Relaxed crystal structures

Y2Ge (P-3m1), relaxed in r2SCAN:
{"group": "P-3m1", "cell": {"a": 4.12, "c": 6.477}, "sites": [["Y", "2d", "1/3", "2/3", 0.2434], ["Ge", "1a", 0, 0, 0]]}

Y2Ge (I4/mmm), relaxed in r2SCAN:
{"group": "I4/mmm", "cell": {"a": 4.396, "c": 15.963}, "sites": [["Y", "4c", 0, 0.5, 0], ["Y", "4e", 0, 0, 0.319], ["Ge", "4e", 0, 0, 0.1343]]}

Y2Ge (Cmcm), relaxed in r2SCAN:
{"group": "Cmcm", "cell": {"a": 45.654, "b": 8.508, "c": 6.463}, "sites": [["Y", "4c", 0, 0.2043, 0.25], ["Y", "4c", 0, 0.5858, 0.25], ["Y", "8g", 0.0475, 0.8742, 0.25], ["Y", "8e", 0.5647, 0, 0], ["Y", "8e", 0.1147, 0, 0], ["Y", "8g", 0.1298, 0.3747, 0.25], ["Y", "8g", 0.1696, 0.7434, 0.25], ["Y", "8g", 0.2085, 0.3782, 0.25], ["Y", "8e", 0.2232, 0, 0], ["Ge", "8g", 0.0696, 0.1895, 0.25], ["Ge", "8g", 0.107, 0.6981, 0.25], ["Ge", "8g", 0.1695, 0.1063, 0.25], ["Ge", "8g", 0.2329, 0.6963, 0.25]]}

Y2Ge (Amm2), relaxed in r2SCAN:
{"group": "Amm2", "cell": {"a": 6.452, "b": 14.818, "c": 8.386}, "sites": [["Y", "2a", 0, 0, 0.243], ["Y", "4d", 0, 0.1206, 0.8696], ["Y", "2b", 0.5, 0, 0.7555], ["Y", "4e", 0.5, 0.1208, 0.1229], ["Y", "8f", 0.2528, 0.1716, 0.5015], ["Ge", "4d", 0, 0.1936, 0.1961], ["Ge", "2b", 0.5, 0, 0.3985], ["Ge", "4e", 0.5, 0.1962, 0.8028]]}

Y2Ge (Pnnm), relaxed in r2SCAN:
{"group": "Pnnm", "cell": {"a": 13.91, "b": 16.884, "c": 4.157}, "sites": [["Y", "4g", 0.174, 0.0218, 0], ["Y", "4g", 0.0948, 0.2478, 0], ["Y", "4g", 0.5924, 0.0827, 0], ["Y", "4g", 0.4754, 0.3943, 0], ["Y", "4g", 0.8806, 0.407, 0], ["Y", "4g", 0.8132, 0.2114, 0], ["Ge", "4g", 0.4456, 0.213, 0], ["Ge", "4g", 0.2442, 0.4031, 0], ["Ge", "4g", 0.6793, 0.3544, 0]]}

Y2Ge (I4/mcm), relaxed in r2SCAN:
{"group": "I4/mcm", "cell": {"a": 7.12, "c": 6.189}, "sites": [["Y", "8h", 0.1689, 0.6689, 0], ["Ge", "4a", 0, 0, 0.25]]}

Y2Ge (Imma), relaxed in r2SCAN:
{"group": "Imma", "cell": {"a": 74.082, "b": 6.467, "c": 8.544}, "sites": [["Y", "4e", 0, 0.25, 0.2434], ["Y", "8i", 0.0241, 0.25, 0.8787], ["Y", "8f", 0.033, 0, 0.5], ["Y", "8f", 0.0661, 0, 0], ["Y", "8i", 0.075, 0.25, 0.3785], ["Y", "8i", 0.0991, 0.25, 0.7432], ["Y", "8i", 0.1233, 0.25, 0.379], ["Y", "8f", 0.1323, 0, 0], ["Y", "8f", 0.1653, 0, 0.5], ["Y", "8i", 0.1744, 0.25, 0.8816], ["Y", "8i", 0.199, 0.25, 0.2428], ["Y", "8i", 0.2251, 0.25, 0.8809], ["Y", "8f", 0.2279, 0, 0.5], ["Y", "4c", 0.25, 0.25, 0.25], ["Ge", "4e", 0, 0.25, 0.6073], ["Ge", "8i", 0.039, 0.25, 0.1965], ["Ge", "8i", 0.0601, 0.25, 0.6965], ["Ge", "8i", 0.0992, 0.25, 0.1072], ["Ge", "8i", 0.138, 0.25, 0.6977], ["Ge", "8i", 0.1594, 0.25, 0.1968], ["Ge", "8i", 0.1967, 0.25, 0.6133]]}

Y2Ge (I212121), relaxed in r2SCAN:
{"group": "I2_12_12_1", "cell": {"a": 6.476, "b": 8.516, "c": 74.152}, "sites": [["Y", "4a", 0.165, 0, 0.25], ["Y", "4b", 0.25, 0.9931, 0], ["Y", "4c", 0, 0.25, 0.0329], ["Y", "4c", 0, 0.25, 0.1667], ["Y", "4c", 0, 0.25, 0.2221], ["Y", "4c", 0, 0.25, 0.3686], ["Y", "4c", 0, 0.25, 0.4335], ["Y", "4c", 0, 0.25, 0.5657], ["Y", "4c", 0, 0.25, 0.6329], ["Y", "4c", 0, 0.25, 0.7667], ["Y", "4c", 0, 0.25, 0.8371], ["Y", "4c", 0, 0.25, 0.9669], ["Y", "8d", 0.224, 0.0113, 0.699], ["Y", "8d", 0.2432, 0.128, 0.1232], ["Y", "8d", 0.2436, 0.371, 0.3259], ["Y", "8d", 0.2437, 0.4928, 0.9009], ["Y", "8d", 0.2486, 0.1284, 0.075], ["Y", "8d", 0.2532, 0.3683, 0.2756], ["Y", "8d", 0.2488, 0.3714, 0.4759], ["Ge", "4b", 0.25, 0.3569, 0], ["Ge", "8d", 0.2105, 0.3582, 0.8035], ["Ge", "8d", 0.2408, 0.4475, 0.138], ["Ge", "8d", 0.2445, 0.0542, 0.3406], ["Ge", "8d", 0.2436, 0.1434, 0.5991], ["Ge", "8d", 0.2482, 0.0534, 0.461], ["Ge", "8d", 0.2492, 0.4466, 0.0601]]}

Y2Ge (Ima2), relaxed in r2SCAN:
{"group": "Ima2", "cell": {"a": 73.842, "b": 8.542, "c": 6.454}, "sites": [["Y", "4b", 0.25, 0.9933, 0.25], ["Y", "8c", 0.2258, 0.6286, 0.2498], ["Y", "8c", 0.2169, 0.2498, 0], ["Y", "8c", 0.1836, 0.7502, -0.0001], ["Y", "8c", 0.1747, 0.1285, 0.2503], ["Y", "8c", 0.1505, 0.4935, 0.2502], ["Y", "8c", 0.1263, 0.1287, 0.2483], ["Y", "8c", 0.1172, 0.7475, 0.0006], ["Y", "8c", 0.0843, 0.2516, 0.0004], ["Y", "8c", 0.0748, 0.6306, 0.2582], ["Y", "8c", 0.0505, 0.9997, 0.2675], ["Y", "8c", 0.0255, 0.6458, 0.2451], ["Y", "8c", 0.0204, 0.2007, -0.0128], ["Y", "4a", 0, 0, 0.336], ["Ge", "4b", 0.25, 0.3573, 0.2499], ["Ge", "8c", 0.2109, 0.9464, 0.2501], ["Ge", "8c", 0.1896, 0.4464, 0.2497], ["Ge", "8c", 0.1505, 0.8572, 0.2496], ["Ge", "8c", 0.1115, 0.4476, 0.2529], ["Ge", "8c", 0.09, 0.9464, 0.2478], ["Ge", "8c", 0.0522, 0.3617, 0.2331]]}

Y2Ge (R-3), relaxed in r2SCAN:
{"group": "R-3", "cell": {"a": 8.491, "c": 90.423}, "sites": [["Y", "18f", 0.2431, 0, 0.0178], ["Y", "18f", 0.757, 0, 0.0534], ["Y", "18f", 0.2437, -0.0003, 0.0888], ["Y", "18f", 0.7551, 0.001, 0.1236], ["Y", "18f", 0.2218, -0.0301, 0.1577], ["Y", "6c", 0, 0, 0.3333], ["Y", "6c", 0, 0, 0.369], ["Y", "6c", 0, 0, 0.2977], ["Y", "6c", 0, 0, 0.4047], ["Y", "6c", 0, 0, 0.262], ["Y", "6c", 0, 0, 0.4405], ["Y", "6c", 0, 0, 0.2261], ["Y", "6c", 0, 0, 0.4779], ["Y", "6c", 0, 0, 0.1895], ["Ge", "18f", 0.6069, 0.0001, 0.0178], ["Ge", "18f", 0.3932, -0.0001, 0.0535], ["Ge", "18f", 0.6071, 0.0005, 0.0891], ["Ge", "18f", 0.3945, -0.0029, 0.1252]]}

Y2Ge (Pmma), relaxed in r2SCAN:
{"group": "Pmma", "cell": {"a": 6.38, "b": 23.236, "c": 8.505}, "sites": [["Y", "2e", 0.25, 0, 0.2429], ["Y", "2f", 0.25, 0.5, 0.6706], ["Y", "4g", 0, 0.2111, 0], ["Y", "4g", 0, 0.4228, 0], ["Y", "4h", 0, 0.1056, 0.5], ["Y", "4k", 0.25, 0.0773, 0.878], ["Y", "4k", 0.25, 0.2402, 0.3793], ["Y", "4k", 0.25, 0.319, 0.7496], ["Y", "4k", 0.25, 0.3917, 0.3824], ["Ge", "2e", 0.25, 0, 0.6074], ["Ge", "2f", 0.25, 0.5, 0.2224], ["Ge", "4k", 0.25, 0.1244, 0.1966], ["Ge", "4k", 0.25, 0.1935, 0.6959], ["Ge", "4k", 0.25, 0.3156, 0.1082]]}
